Relaxed structures from a DFT study of As on O's site in HfZrO4 (P-1)

They can include metastable forms and reference structures, such as a clean host or a free molecule. Learned potentials proposed many of the starting structures, and made any amorphous part.

A periodic cell (AsHf12O47Zr12, charge +2, atomic moments summing to 0.7 μB), relaxed in r2SCAN:
72
Lattice="-6.0065 5.1987 -5.2178 -6.0416 -5.2094 -5.2139 -3.3502 0.0228 10.493" pbc="T T T"
O -8.57 -0.849 -7.116
Zr -10.363 0.08 -6.638
Hf -7.448 -2.412 -6.362
O -9.027 1.628 -6.075
O -10.933 -1.331 -5.273
O -6.404 -3.967 -5.166
O -11.372 1.227 -5.096
O -6.195 1.282 -5.072
O -8.101 -1.768 -4.428
O -8.071 3.371 -4.417
Hf -5.031 -2.753 -4.249
Hf -9.815 -2.86 -4.093
Hf -9.823 2.368 -4.127
Zr -6.955 -0.183 -3.703
Zr -12.041 -0.269 -3.637
O -8.676 0.85 -3.417
O -10.448 -1.397 -2.69
O -5.393 -1.352 -2.742
O -5.268 3.839 -2.698
O -5.772 -3.925 -2.56
O -5.811 1.345 -2.483
O -10.957 1.317 -2.449
O -12.758 -0.933 -1.753
O -7.651 -0.909 -1.793
O -7.606 4.266 -1.791
O -2.406 -0.743 -1.669
Zr -14.483 0.186 -1.452
Zr -9.351 0.183 -1.489
Zr -4.218 0.195 -1.5
Hf -6.468 -2.406 -1.086
Hf -6.462 2.749 -1.052
O -8.137 -3.545 -0.782
O -8.17 1.697 -0.76
O -3.118 1.806 -0.84
O -9.962 -1.334 -0.091
O -4.859 -1.338 -0.129
O -5.343 1.231 0.143
O -10.477 1.232 0.192
O -7.182 -1.767 0.788
O -7.202 3.454 0.827
O -12.323 -1.676 0.853
Hf -8.872 -2.874 1.106
Hf -8.861 2.347 1.157
Zr -10.963 -0.341 1.546
Zr -5.979 -0.269 1.53
Zr -0.925 -0.29 1.514
O -2.619 0.825 1.8
O -7.647 0.852 1.842
O -7.712 -4.315 1.899
As -12.173 2.15 2.294
O -9.527 -1.423 2.527
O -4.397 -1.409 2.52
O -9.487 3.829 2.566
O -10.059 -3.868 2.752
O -9.837 1.251 2.831
O -4.897 1.308 2.775
O -6.722 -0.997 3.443
Zr -3.336 0.165 3.744
Zr -8.354 0.21 3.784
Hf -5.561 -2.462 4.167
Hf -10.585 2.809 4.214
Hf -5.519 2.792 4.167
O -7.207 1.713 4.51
O -7.279 -3.589 4.646
O -9.211 -1.255 5.106
O -4.065 -1.334 5.177
O -9.063 3.935 5.2
O -4.424 1.25 5.383
O -6.45 -1.734 6.071
Hf -7.983 2.388 6.386
Zr -5.075 -0.183 6.833
O -6.83 0.863 7.071

A periodic cell (AsHf12O47Zr12, charge +1), relaxed in r2SCAN:
72
Lattice="-6.0065 5.1987 -5.2178 -6.0416 -5.2094 -5.2139 -3.3502 0.0228 10.493" pbc="T T T"
O -8.603 -0.895 -7.079
Zr -10.397 0.085 -6.665
Hf -7.441 -2.402 -6.345
O -9.012 1.599 -6.097
O -10.957 -1.319 -5.274
O -6.389 -3.925 -5.145
O -11.378 1.248 -5.106
O -6.214 1.32 -5.061
O -8.125 -1.745 -4.403
O -8.099 3.397 -4.433
Hf -4.99 -2.677 -4.209
Hf -9.838 -2.835 -4.09
Hf -9.852 2.4 -4.118
Zr -6.988 -0.147 -3.708
Zr -12.065 -0.236 -3.638
O -8.707 0.886 -3.415
O -10.475 -1.363 -2.689
O -5.443 -1.284 -2.735
O -5.299 3.87 -2.713
O -5.841 -3.886 -2.55
O -5.835 1.384 -2.478
O -10.989 1.347 -2.45
O -12.79 -0.91 -1.761
O -7.692 -0.877 -1.788
O -7.62 4.299 -1.797
O -2.412 -0.707 -1.671
Zr -14.508 0.235 -1.451
Zr -9.396 0.216 -1.476
Zr -4.228 0.227 -1.501
Hf -6.504 -2.377 -1.101
Hf -6.494 2.773 -1.051
O -8.171 -3.515 -0.783
O -8.188 1.722 -0.766
O -3.118 1.811 -0.805
O -9.995 -1.309 -0.089
O -4.877 -1.325 -0.142
O -5.362 1.255 0.134
O -10.479 1.259 0.188
O -7.21 -1.746 0.77
O -12.358 -1.636 0.844
O -7.224 3.481 0.828
Hf -8.917 -2.838 1.112
Hf -8.889 2.371 1.16
Zr -6.004 -0.251 1.509
Zr -0.944 -0.249 1.495
Zr -11.034 -0.285 1.589
O -2.645 0.846 1.798
O -7.654 0.88 1.82
O -7.731 -4.278 1.893
As -12.28 2.01 2.398
O -9.549 -1.376 2.537
O -4.407 -1.379 2.51
O -9.522 3.867 2.545
O -10.07 -3.828 2.757
O -4.917 1.34 2.774
O -9.788 1.319 2.858
O -6.755 -0.994 3.356
Zr -3.357 0.193 3.743
Zr -8.359 0.222 3.785
Hf -5.594 -2.406 4.193
Hf -10.6 2.845 4.183
Hf -5.54 2.826 4.173
O -7.209 1.72 4.523
O -7.281 -3.567 4.656
O -9.241 -1.211 5.112
O -4.046 -1.314 5.158
O -9.086 3.969 5.181
O -4.452 1.268 5.387
O -6.489 -1.558 5.921
Hf -8.009 2.414 6.382
Zr -5.14 -0.206 6.808
O -6.843 0.934 7.107

A periodic cell (AsHf12O47Zr12, charge +3), relaxed in r2SCAN:
72
Lattice="-6.0065 5.1987 -5.2178 -6.0416 -5.2094 -5.2139 -3.3502 0.0228 10.493" pbc="T T T"
O -8.508 -0.725 -7.117
Zr -10.291 0.138 -6.581
Hf -7.453 -2.354 -6.298
Hf -7.429 2.803 -6.276
O -9.133 1.734 -6.03
O -10.927 -1.252 -5.227
O -6.413 -3.85 -5.129
O -6.268 1.277 -5.072
O -11.428 1.268 -5.035
O -8.176 -1.664 -4.426
O -8.144 3.47 -4.362
Hf -4.86 -2.625 -4.182
Hf -9.851 -2.802 -4.064
Hf -9.848 2.429 -4.081
Hf -4.75 2.371 -4.09
Zr -6.984 -0.162 -3.654
Zr -12.042 -0.132 -3.591
O -8.699 0.9 -3.364
O -5.397 -1.302 -2.691
O -5.254 3.881 -2.698
O -5.565 -3.845 -2.553
O -10.552 -1.344 -2.606
O -10.976 1.389 -2.404
O -5.851 1.403 -2.45
O -2.516 -0.814 -1.75
O -7.661 -0.871 -1.73
O -7.561 4.369 -1.742
Zr -4.262 0.239 -1.477
Zr -9.339 0.263 -1.441
O -12.704 -0.641 -1.348
Hf -6.459 -2.368 -1.033
Hf -6.442 2.826 -1.01
O -3.135 1.839 -0.827
O -8.144 -3.485 -0.737
O -8.141 1.803 -0.741
O -4.909 -1.263 -0.078
O -9.948 -1.283 -0.004
O -10.372 1.317 0.189
O -5.372 1.292 0.186
As -12.944 0.052 0.393
O -7.173 -1.773 0.887
O -12.334 -1.735 0.952
O -7.145 3.484 0.977
Hf -8.885 -2.853 1.15
Hf -8.865 2.466 1.166
Zr -0.905 -0.217 1.533
Zr -6.029 -0.202 1.579
Zr -10.728 -0.183 1.651
O -2.588 0.928 1.839
O -7.824 -4.384 1.927
O -7.809 0.827 1.855
O -4.435 -1.334 2.559
O -9.596 3.88 2.57
O -10.209 -3.811 2.748
O -9.435 -1.423 2.658
O -10.025 1.39 2.824
O -4.91 1.363 2.784
O -6.681 -0.796 3.595
Zr -3.317 0.221 3.749
Zr -8.761 -4.962 3.759
Zr -8.392 0.287 3.84
Hf -5.54 -2.359 4.217
Hf -5.472 2.763 4.227
O -7.331 -3.394 4.464
O -7.286 1.874 4.454
O -9.178 -1.217 5.214
O -4.018 -1.243 5.192
O -9.271 3.889 5.168
O -4.467 1.308 5.373
O -6.323 -1.892 6.217
Zr -5.199 -0.205 6.789
O -6.95 0.838 7.011

A periodic cell (AsHf12O47Zr12, charge +5), relaxed in r2SCAN:
72
Lattice="-6.0065 5.1987 -5.2178 -6.0416 -5.2094 -5.2139 -3.3502 0.0228 10.493" pbc="T T T"
O -8.531 -0.714 -7.114
Zr -10.324 0.115 -6.572
Hf -7.496 -2.325 -6.259
Hf -7.481 2.753 -6.308
O -9.136 1.766 -6.089
O -6.435 -3.807 -5.166
O -10.965 -1.256 -5.201
O -6.24 1.42 -5.073
O -11.385 1.285 -5.039
O -8.198 -1.637 -4.418
O -7.958 3.483 -4.437
Hf -4.904 -2.586 -4.181
Hf -9.861 -2.799 -4.058
Hf -9.818 2.456 -4.085
Hf -4.71 2.331 -4.008
Zr -12.029 -0.142 -3.609
Zr -6.99 -0.124 -3.636
O -8.691 0.94 -3.371
O -5.407 -1.305 -2.665
O -5.556 -3.872 -2.593
O -10.554 -1.348 -2.615
O -5.253 3.843 -2.619
O -10.986 1.385 -2.429
O -5.854 1.376 -2.427
O -7.679 -0.865 -1.752
O -2.486 -0.796 -1.754
O -7.569 4.362 -1.732
Zr -9.371 0.242 -1.45
O -12.687 -0.687 -1.362
Zr -4.259 0.227 -1.447
Hf -6.46 -2.348 -1.033
Hf -6.465 2.8 -0.983
O -8.13 -3.492 -0.765
O -3.154 1.852 -0.822
O -8.203 1.789 -0.718
O -4.875 -1.263 -0.061
O -9.954 -1.305 -0.011
O -10.518 1.228 0.196
O -5.387 1.29 0.194
As -13.018 -0.14 0.302
O -7.178 -1.745 0.842
O -12.264 -1.771 0.955
O -7.197 3.497 0.987
Hf -8.887 -2.814 1.066
Hf -8.886 2.436 1.16
Zr -6.025 -0.207 1.582
Zr -0.906 -0.149 1.612
Zr -10.729 -0.242 1.71
O -2.595 0.925 1.847
O -7.809 -4.318 1.913
O -7.795 0.837 1.872
O -4.411 -1.348 2.561
O -9.588 3.881 2.618
O -10.281 -3.749 2.667
O -9.424 -1.406 2.656
O -4.91 1.336 2.773
O -10.03 1.371 2.817
Zr -8.87 -4.827 3.565
O -6.705 -0.86 3.587
Zr -3.332 0.189 3.759
Zr -8.368 0.312 3.845
Hf -5.562 -2.404 4.213
Hf -5.451 2.712 4.202
O -7.393 -3.566 4.547
O -7.259 1.861 4.497
O -4.058 -1.307 5.198
O -9.202 -1.148 5.227
O -4.451 1.255 5.344
O -8.673 4.306 5.37
O -6.364 -1.921 6.194
Zr -5.242 -0.244 6.754
O -6.965 0.794 7.022

A periodic cell (AsHf24O95Zr24, charge -1), relaxed in r2SCAN:
144
Lattice="4.2063 -10.4216 -5.2528 -4.2767 -10.3946 5.2606 -6.9153 -0.0147 -10.4522" pbc="T T T"
Zr -3.493 -10.621 -14.167
O -2.537 -9.005 -12.935
O -4.293 -11.275 -12.238
O -4.324 -6.073 -12.241
Zr -0.891 -10.265 -11.991
Hf -3.152 -12.845 -11.543
Hf -3.152 -7.607 -11.546
O -4.913 -13.845 -11.281
O -4.878 -8.666 -11.261
O -6.832 -16.799 -10.613
O -6.712 -11.693 -10.554
O -1.562 -11.728 -10.567
O -6.719 -1.342 -10.569
O -6.691 -6.502 -10.55
O -2.046 -9.168 -10.348
O -3.973 -17.355 -9.671
O -3.89 -12.174 -9.637
O -3.874 -7 -9.625
Hf -5.819 -18.203 -9.452
Hf -5.625 -13.221 -9.353
Hf -0.476 -8.054 -9.409
Hf -5.615 -8.049 -9.356
Hf -5.516 -2.844 -9.344
Zr -2.723 -15.864 -8.947
Zr -7.927 -15.778 -8.921
Zr -7.841 -10.652 -8.912
Zr -2.694 -10.656 -8.946
Zr -2.682 -5.468 -8.944
Zr -7.803 -5.423 -8.916
O -4.457 -14.756 -8.672
O -4.44 -9.562 -8.664
O 0.69 -9.571 -8.708
O -4.473 -4.467 -8.688
O -1.107 -11.797 -7.968
O -1.092 -6.601 -7.977
O -6.325 -16.893 -7.949
O -6.231 -11.771 -7.936
O -6.253 -6.615 -7.929
O -6.274 -1.509 -7.858
O -1.619 -14.286 -7.737
O -6.761 -14.249 -7.71
O -6.76 -9.08 -7.705
O -1.603 -9.079 -7.738
O -6.71 -3.916 -7.702
O -3.439 -16.517 -7.034
O -8.527 -11.294 -6.963
O -3.4 -11.289 -7.013
O 1.701 -11.288 -7.044
O -3.389 -6.098 -7.006
O -8.486 -5.96 -6.971
Zr -5.137 -10.19 -6.751
Zr -0.025 -10.202 -6.766
Zr -5.167 -15.413 -6.747
Zr -5.144 -5.029 -6.731
Hf -2.265 -18.036 -6.323
Hf -7.377 -12.835 -6.267
Hf -2.242 -12.816 -6.322
O -9.309 -8.35 -6.318
Hf -7.435 -7.603 -6.318
Hf -2.214 -7.61 -6.319
O -3.996 -19.096 -6.075
O 1.122 -8.644 -6.084
O -3.951 -3.473 -6.057
O -9.126 -13.851 -6.024
O -3.947 -13.897 -6.046
O -3.927 -8.676 -6.042
O -0.679 -11.694 -5.351
O -5.834 -16.933 -5.338
O -5.731 -11.718 -5.333
O -5.82 -6.502 -5.315
O -0.664 -6.484 -5.345
O -6.235 -14.414 -5.124
O -1.16 -14.349 -5.125
O -6.216 -9.146 -5.118
O -1.148 -9.146 -5.109
O -6.264 -3.946 -5.095
O -1.129 -3.935 -5.112
O -3.024 -17.377 -4.438
O -2.978 -12.185 -4.406
O 2.125 -12.133 -4.424
O -2.971 -6.962 -4.409
O 2.119 -6.923 -4.443
O -2.955 -1.782 -4.404
O -7.875 -12.499 -4.274
Hf 0.422 -13.209 -4.16
Hf -4.694 -13.284 -4.136
As -9.011 -10.028 -4.085
Hf -4.69 -8.024 -4.146
Hf 0.438 -8.037 -4.141
Hf -4.686 -2.833 -4.133
Zr -1.819 -15.851 -3.73
Zr -6.701 -10.716 -3.692
Zr -1.806 -10.643 -3.707
Zr -1.783 -5.438 -3.701
O 1.565 -14.746 -3.471
O -3.554 -14.768 -3.43
O -3.549 -9.566 -3.428
O 1.61 -9.536 -3.449
O -3.529 -4.363 -3.436
O -0.257 -16.963 -2.757
O -0.221 -11.766 -2.731
O -5.345 -6.588 -2.716
O -0.205 -6.567 -2.722
O -5.23 -11.874 -2.644
O -0.773 -19.466 -2.522
O -5.877 -14.303 -2.48
O -0.739 -14.248 -2.508
O -5.82 -9.092 -2.488
O -0.711 -9.053 -2.497
O -0.721 -3.852 -2.488
O -2.57 -16.476 -1.816
O -2.501 -11.263 -1.761
O -2.506 -6.083 -1.772
O -7.567 -11.241 -1.734
Zr 0.849 -15.356 -1.553
Zr -4.281 -15.392 -1.498
Zr -4.23 -10.194 -1.47
Zr 0.891 -10.195 -1.532
Zr -4.241 -4.989 -1.501
Zr 0.857 -4.979 -1.496
Hf -1.418 -18.008 -1.131
Hf -1.36 -12.8 -1.072
Hf -1.335 -7.602 -1.068
Hf -1.333 -2.374 -1.073
Hf -6.487 -12.818 -1.047
O -3.091 -13.867 -0.792
O -3.06 -8.66 -0.787
O -3.059 -3.458 -0.802
O -4.916 -11.678 -0.06
O -4.906 -6.487 -0.105
O -0.451 -19.445 0.076
O -0.29 -14.292 0.129
O -5.378 -9.129 0.13
O -0.265 -9.135 0.126
O -0.222 -3.932 0.131
O -2.111 -12.17 0.837
O -2.08 -6.963 0.854
Hf -3.858 -13.191 1.123
Hf -3.8 -8.03 1.136
Zr -6.039 -10.62 1.558
O -2.713 -14.713 1.833
O -2.681 -9.601 1.785
O -4.468 -11.753 2.548
Zr -3.327 -10.148 3.81

A periodic cell (AsHf24O95Zr24, charge +1), relaxed in r2SCAN:
144
Lattice="4.2063 -10.4216 -5.2528 -4.2767 -10.3946 5.2606 -6.9153 -0.0147 -10.4522" pbc="T T T"
Zr -3.602 -10.662 -14.231
O -2.411 -9.025 -12.986
O -4.292 -11.29 -12.284
O -4.352 -6.1 -12.255
Zr -0.953 -10.263 -11.959
Hf -3.179 -12.831 -11.562
Hf -3.17 -7.604 -11.546
O -4.896 -13.881 -11.271
O -4.861 -8.704 -11.267
O -6.789 -16.872 -10.573
O -6.721 -11.709 -10.565
O -1.593 -11.71 -10.599
O -6.704 -6.523 -10.555
O -2.06 -9.172 -10.364
O -3.911 -12.174 -9.659
O -3.895 -6.993 -9.65
O -3.954 -17.429 -9.572
Hf -5.842 -18.255 -9.373
Hf -5.644 -13.226 -9.357
Hf -5.627 -8.046 -9.364
Hf -0.5 -8.043 -9.409
Hf -5.59 -2.883 -9.367
Zr -2.755 -15.857 -8.928
Zr -7.945 -15.788 -8.916
Zr -7.858 -10.663 -8.924
Zr -2.723 -10.657 -8.943
Zr -7.841 -5.456 -8.922
Zr -2.706 -5.46 -8.948
O -4.488 -14.764 -8.669
O -4.455 -9.558 -8.663
O 0.653 -9.571 -8.724
O -4.481 -4.44 -8.68
O -1.139 -11.802 -7.986
O -1.116 -6.599 -7.985
O -6.188 -1.355 -7.98
O -6.35 -16.9 -7.927
O -6.259 -11.762 -7.937
O -6.255 -6.587 -7.93
O -1.644 -14.293 -7.74
O -6.79 -14.244 -7.71
O -6.768 -9.067 -7.682
O -1.627 -9.079 -7.75
O -6.741 -3.854 -7.719
O -8.634 -11.423 -7.096
O 1.664 -11.313 -7.074
O -3.455 -16.487 -7.005
O -3.423 -11.299 -7.023
O -8.557 -6.101 -6.969
O -3.411 -6.089 -7.013
Zr -5.138 -10.19 -6.752
Zr -0.053 -10.211 -6.774
Zr -5.194 -15.397 -6.738
Zr -5.149 -5.002 -6.743
Hf -2.296 -18.027 -6.325
Hf -7.412 -12.831 -6.277
Hf -2.261 -12.825 -6.326
Hf -7.341 -7.579 -6.283
Hf -2.227 -7.608 -6.334
O -4.04 -19.089 -6.125
O 1.116 -8.671 -6.08
O -3.982 -3.452 -6.074
O -9.133 -13.898 -5.994
O -3.982 -13.892 -6.046
O -3.938 -8.665 -6.048
O -9.117 -8.623 -5.952
O -0.7 -11.708 -5.361
O -0.671 -6.484 -5.35
O -5.86 -16.919 -5.337
O -0.721 -16.92 -5.35
O -5.77 -11.717 -5.327
O -5.828 -6.484 -5.312
O -6.292 -14.376 -5.109
O -1.198 -14.364 -5.122
O -6.179 -9.117 -5.091
O -1.167 -9.147 -5.119
O -6.286 -3.935 -5.103
O -1.168 -3.919 -5.141
As -8.876 -10.101 -4.636
O -3.016 -1.744 -4.47
O -3.043 -17.398 -4.435
O -3.002 -12.185 -4.416
O 2.067 -12.153 -4.439
O -2.973 -6.95 -4.425
O 2.112 -6.938 -4.448
O -8.045 -12.346 -4.269
Hf 0.407 -8.033 -4.152
Hf -4.701 -13.298 -4.139
Hf 0.373 -13.245 -4.148
Hf -4.662 -8.004 -4.129
Hf -4.713 -2.844 -4.137
Zr -1.84 -15.869 -3.721
Zr -6.619 -10.67 -3.688
Zr -1.818 -10.652 -3.722
Zr -1.798 -5.426 -3.712
O -3.576 -14.79 -3.439
O 1.558 -14.753 -3.433
O -3.567 -9.571 -3.429
O 1.594 -9.533 -3.449
O -3.544 -4.344 -3.439
O -0.26 -16.985 -2.73
O -5.25 -11.874 -2.659
O -0.237 -11.781 -2.736
O -5.367 -6.588 -2.711
O -0.226 -6.57 -2.731
O -0.804 -19.474 -2.527
O -5.901 -14.296 -2.492
O -0.758 -14.273 -2.506
O -5.829 -9.086 -2.475
O -0.72 -9.063 -2.501
O -0.74 -3.861 -2.511
O -2.584 -16.491 -1.808
O -2.519 -11.277 -1.79
O -7.644 -11.197 -1.848
O -2.536 -6.098 -1.797
Zr -4.305 -15.397 -1.506
Zr 0.83 -15.377 -1.535
Zr -4.222 -10.194 -1.46
Zr 0.863 -10.2 -1.534
Zr -4.274 -5.011 -1.508
Zr 0.837 -4.992 -1.509
Hf -1.443 -18.021 -1.114
Hf -6.53 -12.8 -1.086
Hf -1.379 -12.804 -1.088
Hf -1.351 -7.6 -1.081
Hf -1.406 -2.425 -1.104
O -3.106 -13.881 -0.806
O -3.061 -8.678 -0.776
O -3.101 -3.496 -0.785
O 0.109 -1.386 -0.153
O -4.962 -11.68 -0.094
O -0.436 -19.485 0.078
O -0.299 -14.321 0.119
O -5.402 -9.128 0.126
O -0.266 -9.14 0.119
O -0.279 -3.975 0.112
O -2.162 -12.126 0.773
O -2.117 -6.944 0.822
Hf -3.875 -13.204 1.081
Hf -3.836 -8.025 1.118
Zr -6.098 -10.622 1.52
O -2.72 -14.702 1.827
O -2.656 -9.514 1.852
O -4.52 -11.768 2.499
Zr -3.464 -10.279 3.696

A periodic cell (AsHf24O95Zr24, charge +3), relaxed in r2SCAN:
144
Lattice="4.2063 -10.4216 -5.2528 -4.2767 -10.3946 5.2606 -6.9153 -0.0147 -10.4522" pbc="T T T"
Zr -3.699 -10.66 -14.267
O -2.187 -9.047 -13.06
O -4.15 -11.299 -12.322
O -4.322 -6.115 -12.261
Zr -0.849 -10.233 -11.842
Hf -3.113 -7.606 -11.565
Hf -3.235 -12.885 -11.439
O -4.791 -8.729 -11.275
O -4.928 -13.874 -11.238
O -6.778 -16.876 -10.569
O -6.687 -11.702 -10.555
O -1.607 -11.728 -10.62
O -6.684 -6.525 -10.566
O -2.025 -9.152 -10.351
O -3.867 -6.961 -9.681
O -3.927 -12.178 -9.606
Hf -5.767 -18.235 -9.473
Hf -5.594 -8.019 -9.369
Hf -0.473 -8.016 -9.371
Hf -5.658 -2.972 -9.437
Hf -5.669 -13.243 -9.336
Zr -2.729 -15.862 -8.918
Zr -7.931 -15.814 -8.925
Zr -7.845 -10.62 -8.914
Zr -2.723 -10.636 -8.924
Zr -7.862 -5.465 -8.913
Zr -2.68 -5.44 -8.949
O -4.48 -14.786 -8.682
O 0.662 -9.557 -8.708
O -4.425 -4.34 -8.673
O -4.44 -9.542 -8.647
O -5.902 -1.136 -8.243
O -6.324 -16.914 -7.968
O -1.141 -11.789 -7.986
O -1.114 -6.578 -7.971
O -6.262 -11.767 -7.921
O -6.244 -6.54 -7.949
O -1.635 -14.288 -7.744
O -6.777 -14.243 -7.724
O -1.629 -9.063 -7.735
O -6.741 -9.038 -7.701
O -6.714 -3.708 -7.733
O 1.672 -11.297 -7.071
O -3.438 -16.488 -6.999
O -8.552 -11.275 -6.956
O -3.424 -11.278 -7.005
O -3.424 -6.082 -7.028
O -8.512 -6.013 -6.941
Zr -0.056 -10.206 -6.771
Zr -5.171 -15.404 -6.747
Zr -5.145 -10.18 -6.735
Zr -5.141 -4.987 -6.739
Hf -2.251 -17.994 -6.293
Hf -7.346 -12.811 -6.341
Hf -2.256 -12.816 -6.328
Hf -7.381 -7.599 -6.297
Hf -2.244 -7.598 -6.323
O -3.969 -19.084 -6.063
O 1.124 -8.678 -6.066
O -9.17 -8.538 -6.081
O -9.087 -13.885 -5.989
O -3.985 -13.883 -6.047
O -3.979 -8.65 -6.032
O -3.954 -3.467 -6.037
O -0.696 -11.699 -5.356
O -5.831 -16.9 -5.342
O -0.691 -16.903 -5.329
O -5.779 -11.716 -5.291
O -5.826 -6.487 -5.313
O -0.679 -6.485 -5.347
O -1.194 -14.352 -5.125
O -6.319 -14.326 -5.107
O -6.29 -9.157 -5.072
O -1.175 -9.137 -5.111
O -6.282 -3.947 -5.098
O -1.135 -3.922 -5.119
O 2.066 -12.153 -4.464
O 2.116 -6.951 -4.45
O -3.02 -17.373 -4.413
O -2.983 -12.184 -4.406
O -8.135 -12.038 -4.393
O -2.985 -6.95 -4.414
O -2.996 -1.742 -4.434
O -8.113 -7.072 -4.302
Hf 0.362 -13.238 -4.153
As -9.137 -10.534 -4.178
Hf 0.39 -8.014 -4.156
Hf -4.677 -13.286 -4.141
Hf -4.681 -7.99 -4.135
Hf -4.694 -2.839 -4.125
Zr -1.828 -15.845 -3.709
Zr -1.811 -10.641 -3.712
Zr -1.796 -5.421 -3.703
Zr -6.548 -10.641 -3.577
O -3.57 -14.785 -3.43
O 1.562 -14.733 -3.428
O -3.582 -9.575 -3.426
O 1.595 -9.524 -3.443
O -3.529 -4.337 -3.425
O -0.247 -16.967 -2.716
O -0.202 -11.765 -2.727
O -5.348 -6.578 -2.7
O -0.21 -6.559 -2.733
O -5.214 -11.844 -2.647
O -0.785 -19.459 -2.512
O -5.88 -14.271 -2.484
O -0.755 -14.253 -2.506
O -0.689 -9.059 -2.488
O -0.713 -3.853 -2.511
O -5.814 -9.065 -2.448
O -2.568 -16.479 -1.79
O -2.482 -11.253 -1.759
O -7.57 -11.24 -1.784
O -2.511 -6.088 -1.783
Zr -4.285 -15.383 -1.492
Zr 0.817 -15.38 -1.546
Zr 0.888 -10.199 -1.515
Zr -4.252 -4.998 -1.501
Zr 0.865 -5.011 -1.534
Zr -4.176 -10.178 -1.426
Hf -1.45 -18.019 -1.112
Hf -1.359 -12.798 -1.071
Hf -1.329 -7.592 -1.082
Hf -1.405 -2.406 -1.149
Hf -6.485 -12.828 -1.03
O -3.094 -13.852 -0.794
O -3.038 -8.656 -0.764
O -3.089 -3.485 -0.787
O 0.114 -1.385 -0.186
O -4.93 -11.673 -0.074
O -0.394 -19.501 0.091
O -0.304 -14.332 0.117
O -5.371 -9.112 0.143
O -0.223 -9.137 0.115
O -0.264 -3.993 0.102
O -2.101 -12.141 0.839
O -2.089 -6.952 0.847
Hf -3.844 -13.188 1.108
Hf -3.825 -8.014 1.137
Zr -6.07 -10.608 1.533
O -2.695 -14.709 1.837
O -2.665 -9.543 1.823
O -4.493 -11.74 2.504
Zr -3.411 -10.191 3.737
